Relaxed surfaces of LaSc3Te6 (P21/m)

Miller indices refer to the conventional cell with roughly a = 12.1 Å, b = 4.3 Å, c = 12.4 Å, beta = 109.3°. A slab's termination, or an adsorbate's site, needn't be the most stable one. Unless it was free, the lattice is the bulk crystal's, which may come from another functional.

A (001) slab (2 La, 6 Sc and 12 Te atoms), relaxed in r2SCAN+rVV10 with the first 6 atoms held:
20
Lattice="4.2497 0 0 0 12.0977 0 0 0 25.9561" pbc="T T F"
Te 3.187 6.768 11.626
Te 1.062 1.654 12.607
Sc 3.187 3.875 12.967
Sc 1.062 8.222 12.989
Te 3.187 10.444 13.349
Te 1.062 5.33 14.33
Te 1.062 6.464 7.72
Te 1.062 0.936 7.961
Sc 1.062 3.646 8.383
Sc 3.187 7.901 9.091
Te 3.187 3.536 10.109
Te 1.062 9.717 10.075
La 3.187 0.274 10.395
La 1.062 11.824 15.561
Te 1.062 8.561 15.847
Te 3.187 2.38 15.881
Sc 1.062 4.196 16.866
Sc 3.187 8.452 17.573
Te 3.187 11.162 17.995
Te 3.187 5.633 18.236

A (30-1) slab (10 La, 30 Sc and 60 Te atoms), relaxed in r2SCAN+rVV10 with the first 40 atoms held:
100
Lattice="4.2497 0 0 0 34.9645 0 0 0 35.0723" pbc="T T F"
Sc 3.187 15.611 13.541
La 3.187 2.356 13.69
Sc 1.062 11.645 13.661
Sc 3.187 6.838 13.971
Te 1.062 8.728 14.056
Te 1.062 4.82 14.156
Te 1.062 21.966 14.81
Te 3.187 18.162 15.084
Te 1.062 0.382 15.155
Te 1.062 14.346 15.154
Te 3.187 11.299 15.885
Te 3.187 32.299 15.886
Te 1.062 28.484 15.956
Te 3.187 24.679 16.23
Te 3.187 6.861 16.884
Te 3.187 2.953 16.983
Sc 1.062 4.843 17.069
La 1.062 9.325 17.349
Sc 3.187 0.036 17.379
Sc 1.062 31.034 17.499
Sc 3.187 27.292 17.573
La 3.187 14.037 17.723
Sc 1.062 23.326 17.694
Sc 3.187 18.519 18.004
Te 1.062 20.409 18.089
Te 1.062 16.501 18.189
Te 1.062 33.647 18.842
Te 3.187 29.843 19.116
Te 1.062 12.063 19.187
Te 1.062 26.027 19.187
Te 3.187 9.016 19.918
Te 3.187 22.98 19.917
Te 1.062 5.2 19.989
Te 3.187 1.395 20.263
Te 3.187 18.542 20.916
Te 3.187 14.633 21.016
Sc 1.062 16.524 21.101
Sc 3.187 11.717 21.411
La 1.062 21.005 21.382
Sc 1.062 7.751 21.532
Te 1.062 5.235 7.876
Te 3.187 9.292 7.878
Te 3.187 22.824 7.962
Te 3.187 1.274 8.203
Te 3.187 18.348 8.458
Te 3.187 14.409 8.573
Sc 1.062 16.339 9.012
Sc 1.062 7.808 9.276
La 1.062 20.826 9.292
Sc 3.187 4.126 9.425
Sc 3.187 11.601 9.596
Te 1.062 32.007 9.664
Sc 1.062 0.339 9.817
La 3.187 25.34 9.817
Te 1.062 27.991 9.816
Sc 3.187 30.141 9.979
Te 1.062 10.311 10.926
Te 3.187 6.619 11.057
Te 1.062 2.834 11.203
Te 1.062 23.537 11.256
Te 3.187 20.543 11.85
Te 1.062 16.783 11.873
Te 3.187 34.544 11.887
Te 3.187 13.068 12.225
Te 3.187 30.145 12.788
Te 3.187 26.241 12.962
Sc 1.062 28.11 12.973
La 1.062 32.648 13.296
Sc 3.187 23.275 13.42
Sc 1.062 19.304 13.454
Sc 3.187 4.058 21.618
Sc 1.062 0.087 21.652
La 3.187 25.678 21.776
Sc 3.187 30.217 22.1
Te 1.062 32.085 22.111
Te 1.062 28.181 22.284
Te 1.062 10.293 22.848
Te 1.062 2.819 23.223
Te 3.187 6.579 23.199
Te 1.062 23.782 23.186
Te 3.187 34.789 23.817
Te 3.187 20.528 23.869
Te 1.062 16.743 24.016
Te 3.187 13.051 24.146
Sc 1.062 28.186 25.093
Sc 3.187 23.023 25.255
Te 3.187 30.336 25.256
La 1.062 32.986 25.255
Te 3.187 26.32 25.408
Sc 1.062 11.761 25.476
Sc 1.062 19.236 25.647
La 3.187 2.536 25.78
Sc 3.187 15.554 25.797
Sc 3.187 7.022 26.061
Te 1.062 8.953 26.5
Te 1.062 5.014 26.615
Te 1.062 22.088 26.869
Te 1.062 0.538 27.111
Te 1.062 14.07 27.194
Te 3.187 18.126 27.197
